Relaxed structures from a DFT study of the aqueous cleavage of the Si-O bond of Si(CH3)(OH)2-OH (a cluster model of a low-k organosilicate) by HF with H3O⁺; 3 further explicit waters, its parts already together

They can include metastable forms and fragments. Learned potentials proposed many of the starting structures.

The reactants' complex (1 C, 1 F, 16 H, 7 O and 1 Si atoms, charge +1, singlet), relaxed in B3LYP-D4 in a continuum of water:
26
pbc="F F F"
C 3.705 0.245 0.105
Si 1.888 0.036 -0.06
O 1.164 1.369 -0.64
O 1.48 -1.193 -1.114
O 1.185 -0.295 1.418
F -2.094 -2.282 0.242
O -1.408 -0.599 1.817
O -1.094 -1.357 -1.744
O -1.442 1.205 -1.44
O -2.647 1.585 0.991
H 4.164 0.44 -0.877
H 4.162 -0.665 0.525
H 3.938 1.087 0.776
H 0.226 1.354 -0.955
H 1.886 -2.068 -1
H 1.655 -0.875 2.04
H -1.557 -1.802 -0.889
H -1.724 -1.365 1.136
H -1.877 0.252 1.555
H -0.421 -0.458 1.681
H -0.105 -1.382 -1.575
H -1.329 -0.37 -1.712
H -1.973 1.416 -0.633
H -1.773 1.774 -2.152
H -2.395 2.409 1.442
H -3.615 1.537 1.063

The products' complex (1 C, 1 F, 16 H, 7 O and 1 Si atoms, charge +1, singlet), relaxed in B3LYP-D4 in a continuum of water:
26
pbc="F F F"
C 0.029 2.129 2.905
Si 0.574 0.649 1.969
O 1.549 1.086 0.742
O -0.652 -0.332 1.475
O -2.412 0.642 -0.394
F 1.404 -0.343 2.953
O 0.015 -2.354 -0.256
O 2.192 -0.835 -1.061
O 0.724 0.06 -3.177
O -1.276 -1.037 -2.066
H -0.605 2.769 2.27
H -0.555 1.834 3.791
H 0.895 2.723 3.237
H 1.841 0.403 0.083
H -1.333 0.051 0.869
H -3.364 0.522 -0.236
H 3.09 -1.202 -1.068
H -0.174 -3.277 -0.027
H -2.3 1.585 -0.6
H -0.238 -1.802 0.523
H 1.594 -1.567 -0.788
H 0.686 1.03 -3.184
H -0.507 -0.541 -2.563
H 1.399 -0.177 -2.494
H -1.762 -0.358 -1.499
H -0.814 -1.659 -1.401

An intermediate (1 C, 1 F, 16 H, 7 O and 1 Si atoms, charge +1, singlet), relaxed in B3LYP-D4 in a continuum of water:
26
pbc="F F F"
C -0.21 -2.838 -0.752
Si -1.277 -1.471 -0.076
O -0.766 -0.656 1.32
O -0.144 -0.194 -1.065
O -2.494 -0.765 -0.972
F -2.351 -2.45 0.818
O 1.374 0.671 1.723
O -0.9 2.396 -0.92
O 0.773 3.065 1.151
O 2.544 -0.201 -0.469
H 0.857 -2.627 -0.582
H -0.452 -3.808 -0.294
H -0.356 -2.923 -1.841
H -1.164 -0.991 2.139
H 0.832 -0.222 -0.912
H -3.377 -1.092 -0.745
H -0.421 0.762 -1.031
H 1.142 1.668 1.538
H 1.96 0.367 0.965
H 0.5 0.141 1.6
H -1.85 2.468 -0.728
H -0.771 2.893 -1.744
H 0.302 3.532 1.859
H 0.117 2.944 0.422
H 3.134 0.393 -0.961
H 2.996 -1.061 -0.442

An intermediate (1 C, 1 F, 16 H, 7 O and 1 Si atoms, charge +1, singlet), relaxed in B3LYP-D4 in a continuum of water:
26
pbc="F F F"
C 1.976 0.461 -2.134
Si 0.704 -0.812 -1.661
O -0.714 -1.018 -2.517
O 0.794 -1.51 -0.119
O -0.319 0.635 -0.796
F 1.461 -2.162 -2.38
O 0.937 2.051 1.203
O -1.771 -0.637 2.777
O -2.707 -0.062 0.258
O 0.677 -0.387 2.166
H 2.876 -0.002 -2.564
H 1.554 1.155 -2.878
H 2.276 1.062 -1.261
H -0.694 -1.779 -3.115
H 1.246 -2.368 -0.1
H -1.208 0.39 -0.42
H 0.457 2.785 1.621
H 1.833 2.383 1.032
H -3.387 0.625 0.169
H -0.312 -0.47 2.473
H 0.736 -0.871 1.259
H -2.221 -0.411 1.927
H -2.091 0.009 3.427
H -3.075 -0.841 -0.191
H 0.832 0.581 1.945
H 0.14 1.193 -0.122
